Relaxed structures: Fm-3m Al(111) on R-3m RbHoO2(10-14)

19 cells of Al(111) on 5 of RbHoO2(10-14), with [31-4] along [04-4-1]; the film is strained by +1.3% and −0.7% in the plane and +0.0% along its normal. The learned potential PET-MAD placed the film on the substrate, for up to three pairs of terminations. DFT then relaxed up to 6 Å on each side of the interface, with the rest of the substrate held and the rest of the film rigid, and the same atoms of each slab alone.

The interface (Al114Ho40O80Rb40), relaxed in r2SCAN+rVV10:
274
Lattice="-6.891 7.5995 0 -10.3366 -7.5995 0 0 0 48" pbc="T T F"
Rb -12.051 -3.405 7.408
Rb -8.606 -3.405 7.408
Rb -5.16 -3.405 7.408
Rb -8.606 4.194 7.408
Rb -5.16 4.194 7.408
O -13.786 -1.043 7.704
O -10.34 -1.043 7.704
O -6.895 -1.043 7.704
O -3.449 -1.043 7.704
O -6.895 6.556 7.704
Ho -15.507 0.349 7.969
Ho -12.062 0.349 7.969
Ho -8.616 0.349 7.969
Ho -5.17 0.349 7.969
Ho -1.725 0.349 7.969
O -10.339 -5.682 8.076
O -13.784 1.918 8.076
O -10.339 1.918 8.076
O -6.893 1.918 8.076
O -3.448 1.918 8.076
O -15.506 0.527 10.148
O -12.061 0.527 10.148
O -8.615 0.527 10.148
O -5.17 0.527 10.148
O -1.724 0.527 10.148
Ho -10.338 -5.529 10.355
Rb -13.779 -1.842 10.358
Rb -10.334 -1.842 10.358
Rb -6.888 -1.842 10.358
Rb -3.443 -1.842 10.358
Ho -13.783 2.07 10.355
Ho -10.338 2.07 10.355
Ho -6.892 2.07 10.355
Ho -3.447 2.07 10.355
Rb -6.888 5.758 10.358
O -12.061 -4.074 10.64
O -8.615 -4.074 10.64
O -12.061 3.526 10.64
O -8.615 3.526 10.64
O -5.17 3.526 10.64
O -10.337 -5.501 12.697
O -13.782 2.098 12.697
O -10.337 2.098 12.697
O -6.891 2.098 12.697
O -3.446 2.098 12.697
Ho -12.059 -4.011 12.949
Ho -8.614 -4.011 12.949
Rb -15.505 -0.211 12.949
Rb -12.059 -0.211 12.949
Rb -8.614 -0.211 12.949
Rb -5.168 -0.211 12.949
Rb -1.723 -0.211 12.949
Ho -12.059 3.588 12.949
Ho -8.614 3.588 12.949
Ho -5.168 3.588 12.949
O -13.782 -2.521 13.201
O -10.337 -2.521 13.201
O -6.891 -2.521 13.201
O -3.446 -2.521 13.201
O -6.891 5.078 13.201
O -12.059 -3.939 15.24
O -8.614 -3.939 15.24
O -12.059 3.661 15.24
O -8.614 3.661 15.24
O -5.168 3.661 15.24
Rb -10.337 -6.249 15.492
Ho -13.782 -2.449 15.492
Ho -10.337 -2.449 15.492
Ho -6.891 -2.449 15.492
Ho -3.446 -2.449 15.492
Rb -13.782 1.351 15.492
Rb -10.337 1.351 15.492
Rb -6.891 1.351 15.492
Rb -3.446 1.351 15.492
Ho -6.891 5.151 15.492
O -15.505 -0.959 15.743
O -12.059 -0.959 15.743
O -8.614 -0.959 15.743
O -5.168 -0.959 15.743
O -1.723 -0.959 15.743
O -13.782 -2.377 17.782
O -10.337 -2.377 17.782
O -6.891 -2.377 17.782
O -3.446 -2.377 17.782
O -6.891 5.223 17.782
Rb -12.059 -4.686 18.034
Rb -8.614 -4.686 18.034
Ho -15.505 -0.887 18.034
Ho -12.059 -0.887 18.034
Ho -8.614 -0.887 18.034
Ho -5.168 -0.887 18.034
Ho -1.723 -0.887 18.034
Rb -12.059 2.913 18.034
Rb -8.614 2.913 18.034
Rb -5.168 2.913 18.034
O -10.337 -6.996 18.286
O -13.782 0.603 18.286
O -10.337 0.603 18.286
O -6.891 0.603 18.286
O -3.446 0.603 18.286
O -15.505 -0.815 20.324
O -12.059 -0.815 20.324
O -8.614 -0.814 20.324
O -5.168 -0.815 20.324
O -1.723 -0.815 20.324
Ho -10.337 -6.924 20.576
Rb -13.782 -3.124 20.576
Rb -10.337 -3.124 20.576
Rb -6.891 -3.124 20.576
Ho -13.782 0.675 20.576
Ho -10.337 0.675 20.576
Ho -6.891 0.675 20.576
Ho -3.446 0.675 20.576
Rb -10.337 4.475 20.576
Rb -6.891 4.475 20.576
O -12.059 -5.434 20.828
O -8.614 -5.434 20.828
O -12.059 2.165 20.828
O -8.614 2.165 20.828
O -5.168 2.165 20.828
O -10.316 -6.83 22.853
O -13.765 0.774 22.859
O -10.348 0.762 22.874
O -6.891 0.751 22.864
O -3.455 0.751 22.857
Ho -12.069 -5.385 23.095
Ho -8.597 -5.386 23.108
Rb -15.5 -1.532 23.095
Ho -12.055 2.232 23.116
Ho -8.597 2.223 23.119
Ho -5.177 2.229 23.095
Rb -12.074 -1.509 23.238
Rb -8.594 6.1 23.235
Rb -8.614 -1.508 23.275
Rb -5.165 -1.498 23.277
O -10.325 -3.853 23.44
O -6.911 3.738 23.396
O -3.423 3.726 23.384
O -6.881 -3.829 23.502
O -10.332 3.76 23.458
O -12.063 -5.34 25.291
O -8.572 -5.322 25.343
O -12.05 2.311 25.35
O -8.59 2.33 25.34
O -5.195 2.309 25.329
Ho -10.351 -4.025 25.627
Ho -3.522 3.742 25.607
Ho -6.814 3.8 25.625
O -5.139 5.191 25.595
Ho -6.88 -3.949 25.714
Ho -10.289 3.66 25.656
Rb -3.452 0.196 25.844
Rb -17.128 0.043 25.865
Rb -10.412 0.119 25.911
Rb -13.797 -0.044 25.985
Rb -6.897 0.149 25.999
O -8.695 -2.424 26.132
O -8.629 5.296 26.079
O -5.112 -2.476 26.225
O -12.035 -2.607 26.269
Al -8.953 -2.26 27.924
Al -8.746 5.582 27.881
Al -4.839 -2.409 28.026
Al -11.928 -2.79 28.081
Al -9.773 -4.756 28.987
Al -1.788 1.376 29.027
Al -11.685 2.323 28.987
Al -4.021 3.062 28.996
Al -9.104 3.2 29.041
Al -7.08 -3.785 29.14
Al -14.374 -1.755 29.142
Al -4.294 0.103 29.136
Al -9.194 0.434 29.137
Al -6.596 1.776 29.13
Al -6.499 4.529 29.068
Al -6.864 -1.013 29.238
Al -11.894 -0.383 29.174
Al -16.817 -0.282 29.175
Al -14.336 1.066 29.17
Al -11.275 -4.806 31.325
Al -11.081 -2.051 31.31
Al -10.711 3.55 31.322
Al -8.201 4.746 31.298
Al -8.955 -6.423 31.402
Al -8.756 -3.616 31.356
Al -13.596 -3.231 31.362
Al -6.151 -2.464 31.405
Al -3.63 -1.292 31.379
Al -8.536 -0.882 31.433
Al -13.466 -0.436 31.412
Al -1.149 -0.064 31.389
Al -5.948 0.346 31.422
Al -10.878 0.764 31.392
Al -3.431 1.565 31.354
Al -8.327 1.928 31.386
Al -13.254 2.352 31.381
Al -5.793 3.149 31.373
Al -5.666 5.933 31.406
Al -10.526 -6.295 33.66
Al -7.987 -5.095 33.66
Al -12.883 -4.695 33.66
Al -5.449 -3.895 33.66
Al -10.345 -3.495 33.66
Al -7.806 -2.295 33.66
Al -12.702 -1.895 33.66
Al -5.267 -1.096 33.66
Al -10.163 -0.696 33.66
Al -15.06 -0.296 33.66
Al -2.728 0.104 33.66
Al -7.625 0.504 33.66
Al -12.521 0.904 33.66
Al -5.086 1.704 33.66
Al -9.982 2.104 33.66
Al -7.443 3.304 33.66
Al -4.904 4.504 33.66
Al -9.801 4.904 33.66
Al -7.262 6.104 33.66
Al -9.619 -4.962 35.956
Al -7.081 -3.762 35.956
Al -11.977 -3.362 35.956
Al -4.542 -2.562 35.956
Al -9.438 -2.162 35.956
Al -14.334 -1.762 35.956
Al -2.003 -1.362 35.956
Al -6.899 -0.962 35.956
Al -11.796 -0.562 35.956
Al -16.692 -0.162 35.956
Al -4.36 0.238 35.956
Al -9.257 0.638 35.956
Al -14.153 1.038 35.956
Al -1.822 1.438 35.956
Al -6.718 1.838 35.956
Al -11.614 2.237 35.956
Al -4.179 3.038 35.956
Al -9.075 3.437 35.956
Al -6.537 4.637 35.956
Al -8.892 -6.414 38.247
Al -11.249 -4.814 38.247
Al -8.71 -3.614 38.247
Al -13.607 -3.214 38.247
Al -6.171 -2.414 38.247
Al -11.068 -2.014 38.247
Al -3.633 -1.214 38.247
Al -8.529 -0.814 38.247
Al -13.425 -0.414 38.247
Al -1.094 -0.014 38.247
Al -5.99 0.386 38.247
Al -10.886 0.786 38.247
Al -3.451 1.586 38.247
Al -8.348 1.985 38.247
Al -13.244 2.386 38.247
Al -5.809 3.185 38.247
Al -10.705 3.585 38.247
Al -8.166 4.785 38.247
Al -5.627 5.985 38.247
Al -10.519 -6.267 40.562
Al -7.98 -5.067 40.562
Al -12.876 -4.668 40.562
Al -5.441 -3.868 40.562
Al -10.337 -3.468 40.562
Al -7.798 -2.268 40.562
Al -12.695 -1.868 40.562
Al -5.26 -1.068 40.562
Al -10.156 -0.668 40.562
Al -15.052 -0.268 40.562
Al -2.721 0.132 40.562
Al -7.617 0.532 40.562
Al -12.513 0.932 40.562
Al -5.078 1.732 40.562
Al -9.975 2.132 40.562
Al -7.436 3.332 40.562
Al -4.897 4.532 40.562
Al -9.793 4.932 40.562
Al -7.254 6.132 40.562

The strained slab of Fm-3m Al(111) alone (Al114), relaxed in r2SCAN+rVV10:
114
Lattice="-6.891 7.5995 0 -10.3366 -7.5995 0 0 0 25.6" pbc="T T F"
Al -9.614 -4.986 7.046
Al -7.075 -3.786 7.046
Al -11.971 -3.386 7.046
Al -4.536 -2.586 7.046
Al -9.432 -2.186 7.046
Al -14.329 -1.786 7.046
Al -1.997 -1.386 7.046
Al -6.894 -0.986 7.046
Al -11.79 -0.586 7.046
Al -16.686 -0.186 7.046
Al -4.355 0.214 7.046
Al -9.251 0.614 7.046
Al -14.147 1.014 7.046
Al -1.816 1.414 7.046
Al -6.712 1.814 7.046
Al -11.608 2.214 7.046
Al -4.173 3.014 7.046
Al -9.07 3.414 7.046
Al -6.531 4.614 7.046
Al -8.884 -6.438 9.361
Al -11.241 -4.838 9.361
Al -8.702 -3.639 9.361
Al -13.598 -3.239 9.361
Al -6.163 -2.439 9.361
Al -11.06 -2.039 9.361
Al -3.624 -1.239 9.361
Al -8.521 -0.839 9.361
Al -13.417 -0.439 9.361
Al -1.086 -0.039 9.361
Al -5.982 0.361 9.361
Al -10.878 0.761 9.361
Al -3.443 1.561 9.361
Al -8.339 1.961 9.361
Al -13.236 2.361 9.361
Al -5.801 3.161 9.361
Al -10.697 3.561 9.361
Al -8.158 4.761 9.361
Al -5.619 5.961 9.361
Al -10.513 -6.29 11.652
Al -7.974 -5.09 11.652
Al -12.871 -4.69 11.652
Al -5.436 -3.89 11.652
Al -10.332 -3.49 11.652
Al -7.793 -2.291 11.652
Al -12.689 -1.891 11.652
Al -5.254 -1.091 11.652
Al -10.15 -0.691 11.652
Al -15.047 -0.291 11.652
Al -2.715 0.109 11.652
Al -7.612 0.509 11.652
Al -12.508 0.909 11.652
Al -5.073 1.709 11.652
Al -9.969 2.109 11.652
Al -7.43 3.309 11.652
Al -4.891 4.509 11.652
Al -9.788 4.909 11.652
Al -7.249 6.109 11.652
Al -9.606 -4.957 13.948
Al -7.068 -3.757 13.948
Al -11.964 -3.357 13.948
Al -4.529 -2.557 13.948
Al -9.425 -2.157 13.948
Al -14.321 -1.757 13.948
Al -1.99 -1.357 13.948
Al -6.886 -0.957 13.948
Al -11.783 -0.557 13.948
Al -16.679 -0.157 13.948
Al -4.347 0.243 13.948
Al -9.244 0.643 13.948
Al -14.14 1.042 13.948
Al -1.809 1.442 13.948
Al -6.705 1.842 13.948
Al -11.601 2.242 13.948
Al -4.166 3.042 13.948
Al -9.062 3.442 13.948
Al -6.524 4.642 13.948
Al -8.879 -6.409 16.239
Al -11.236 -4.809 16.239
Al -8.697 -3.609 16.239
Al -13.594 -3.209 16.239
Al -6.158 -2.409 16.239
Al -11.055 -2.009 16.239
Al -3.62 -1.209 16.239
Al -8.516 -0.809 16.239
Al -13.412 -0.409 16.239
Al -1.081 -0.01 16.239
Al -5.977 0.39 16.239
Al -10.873 0.791 16.239
Al -3.438 1.59 16.239
Al -8.335 1.99 16.239
Al -13.231 2.39 16.239
Al -5.796 3.19 16.239
Al -10.692 3.59 16.239
Al -8.153 4.79 16.239
Al -5.614 5.99 16.239
Al -10.506 -6.263 18.554
Al -7.967 -5.063 18.554
Al -12.863 -4.663 18.554
Al -5.428 -3.863 18.554
Al -10.324 -3.463 18.554
Al -7.785 -2.263 18.554
Al -12.682 -1.863 18.554
Al -5.247 -1.063 18.554
Al -10.143 -0.663 18.554
Al -15.039 -0.263 18.554
Al -2.708 0.137 18.554
Al -7.604 0.537 18.554
Al -12.5 0.937 18.554
Al -5.065 1.737 18.554
Al -9.962 2.137 18.554
Al -7.423 3.337 18.554
Al -4.884 4.537 18.554
Al -9.78 4.937 18.554
Al -7.241 6.137 18.554
